Relaxed surfaces of OZrHf2Mo (P4/mmm)

Miller indices refer to the conventional cell with roughly a = 3.3 Å, c = 7.5 Å. A slab's termination, or an adsorbate's site, needn't be the most stable one. Unless it was free, the lattice is the bulk crystal's, which may come from another functional.

A (101) slab (10 Hf, 5 Mo, 5 O and 5 Zr atoms), relaxed in PBEsol with the first 10 atoms held:
25
Lattice="3.2827 0 0 0 8.2286 0 0 0 29.1693" pbc="T T F"
Hf 0 3.583 11.757
Mo 1.641 1.495 12.639
O 0 5.609 12.639
Hf 0 7.635 13.52
Zr 1.641 4.955 14.144
Hf 0 2.274 14.767
Mo 1.641 0.186 15.649
O 0 4.3 15.649
Hf 0 6.326 16.53
Zr 1.641 3.645 17.154
Hf 0 1.946 7.622
Zr 1.641 7.633 8.283
Hf 0 4.911 8.733
Mo 1.641 2.823 9.552
O 0 6.864 9.698
Hf 0 0.722 10.511
Zr 1.641 6.24 11.147
Hf 0 0.938 17.769
O 0 2.94 18.698
Mo 1.641 7.157 18.745
Hf 0 5.008 19.462
Zr 1.641 2.378 20.221
Hf 0 7.753 20.908
O 0 1.588 21.24
Mo 1.641 5.571 21.434

A (101) slab (20 Hf, 10 Mo, 10 O and 10 Zr atoms), relaxed in PBEsol with the first 24 atoms held:
50
Lattice="3.2827 0 0 0 16.4571 0 0 0 30.0507" pbc="T T F"
Mo 1.641 1.495 12.015
O 0 5.609 12.015
Mo 1.641 9.724 12.015
O 0 13.838 12.015
Hf 0 7.635 12.897
Hf 0 15.864 12.897
Zr 1.641 4.955 13.52
Zr 1.641 13.183 13.52
Hf 0 2.274 14.144
Hf 0 10.502 14.144
Mo 1.641 0.186 15.025
O 0 4.3 15.025
Mo 1.641 8.414 15.025
O 0 12.528 15.025
Hf 0 6.326 15.907
Hf 0 14.554 15.907
Zr 1.641 3.645 16.53
Zr 1.641 11.874 16.53
Hf 0 0.964 17.154
Hf 0 9.193 17.154
O 0 2.99 18.036
Mo 1.641 7.105 18.036
O 0 11.219 18.036
Mo 1.641 15.333 18.036
Zr 1.641 15.703 7.788
Hf 0 13.094 8.137
Hf 0 4.948 8.283
Mo 1.641 2.944 9.011
Mo 1.641 11.171 9.068
O 0 15.118 9.124
O 0 6.873 9.162
Hf 0 8.95 9.804
Hf 0 0.807 9.855
Zr 1.641 14.448 10.513
Zr 1.641 6.216 10.553
Hf 0 3.602 11.168
Hf 0 11.802 11.173
Hf 0 5.026 18.878
Hf 0 13.226 18.883
Zr 1.641 2.38 19.538
Zr 1.641 10.612 19.498
Hf 0 7.878 20.247
Hf 0 16.021 20.195
O 0 1.71 20.927
O 0 9.955 20.889
Mo 1.641 5.657 20.983
Mo 1.641 13.884 21.039
Hf 0 11.88 21.768
Hf 0 3.734 21.914
Zr 1.641 1.125 22.263

A (111) slab (12 Hf, 6 Mo, 6 O and 6 Zr atoms), relaxed in PBEsol with the first 10 atoms held:
30
Lattice="4.6424 0 0 2.3212 7.8944 0 0 0 27.6619" pbc="T T F"
Hf 4.642 0.747 11.937
Mo 2.321 2.241 12.397
Hf 4.642 3.735 12.856
Zr 2.321 5.847 13.506
O 4.642 5.847 13.506
Hf 2.321 0.064 14.156
Mo 4.642 1.558 14.615
Hf 2.321 3.052 15.075
O 2.321 5.164 15.725
Zr 4.642 5.164 15.725
Hf 4.642 2.352 7.548
Mo 2.321 3.784 8.049
Hf 4.642 5.201 8.479
O 4.642 7.233 9.075
Zr 2.321 7.202 9.245
Hf 2.321 1.432 9.65
Mo 4.642 2.888 10.134
Hf 2.321 4.411 10.638
O 2.321 6.501 11.346
Zr 4.642 6.531 11.322
Hf 2.321 7.262 16.388
Mo 2.321 0.866 16.825
Hf 4.642 2.335 17.311
O 4.642 4.512 17.854
Zr 2.321 4.504 17.996
Hf 4.642 6.63 18.573
Mo 4.642 0.155 19.017
Hf 2.321 1.701 19.462
Zr 4.642 3.848 19.909
O 2.321 3.683 20.102

A (112) slab (24 Hf, 12 Mo, 12 O and 12 Zr atoms), relaxed in PBEsol:
60
Lattice="8.8592 0 0 0 9.2848 0 0 0 26.8619" pbc="T T F"
Zr 7.515 9.234 7.718
O 7.798 2.018 7.811
Mo 3.779 2.381 7.835
Hf 4.565 4.792 8.394
Hf 4.539 9.133 8.392
Hf 0.806 2.371 8.6
Hf 0.781 7.004 8.66
Zr 6.305 2.343 9.283
Mo 2.019 0.034 9.457
Mo 2.108 4.646 9.517
O 6.367 4.63 9.502
O 6.402 0.061 9.56
Zr 6.511 6.992 9.598
Hf 3.365 6.972 10.271
Hf 3.371 2.314 10.362
Hf 8.358 4.65 10.53
Hf 8.362 9.274 10.626
Mo 0.75 2.338 11.391
O 5.286 2.338 11.418
Mo 0.787 6.968 11.397
Zr 5.183 4.669 11.509
O 5.202 6.953 11.507
Zr 5.225 9.269 11.487
Hf 2.113 0.005 12.266
Hf 2.097 4.65 12.27
Hf 7.119 2.334 12.599
Hf 7.11 6.962 12.636
Mo 8.423 0.014 13.431
Zr 3.994 2.338 13.431
Mo 8.423 4.643 13.431
O 3.994 4.659 13.431
Zr 3.994 6.963 13.431
O 3.994 9.279 13.431
Hf 0.878 6.962 14.226
Hf 0.868 2.334 14.263
Hf 5.874 0.005 14.596
Hf 5.89 4.65 14.592
O 2.702 2.338 15.443
Zr 2.804 4.669 15.353
O 2.785 6.953 15.355
Zr 2.763 9.269 15.375
Mo 7.238 2.338 15.471
Mo 7.201 6.968 15.465
Hf 8.485 9.274 16.236
Hf 8.489 4.65 16.332
Hf 4.616 2.314 16.5
Hf 4.622 6.972 16.591
O 1.586 0.061 17.302
Mo 5.879 4.646 17.345
Zr 1.477 6.992 17.264
Mo 5.968 0.034 17.404
O 1.62 4.63 17.36
Zr 1.683 2.343 17.579
Hf 7.206 7.004 18.201
Hf 7.182 2.371 18.262
Hf 3.423 4.792 18.468
Hf 3.448 9.133 18.47
Mo 4.208 2.381 19.027
O 0.189 2.018 19.051
Zr 0.473 9.234 19.144

A (001) slab (4 Hf, 2 Mo, 2 O and 2 Zr atoms), relaxed in PBEsol with the first 4 atoms held:
10
Lattice="3.2827 0 0 0 3.2827 0 0 0 27.8813" pbc="T T F"
O 0 0 12.836
Zr 1.641 1.641 12.836
Hf 0 0 15.045
Mo 1.641 1.641 16.609
Hf 0 0 7.551
Mo 1.641 1.641 9.03
Hf 0 0 10.629
Hf 0 0 18.172
Zr 1.641 1.641 20.195
O 0 0 20.51
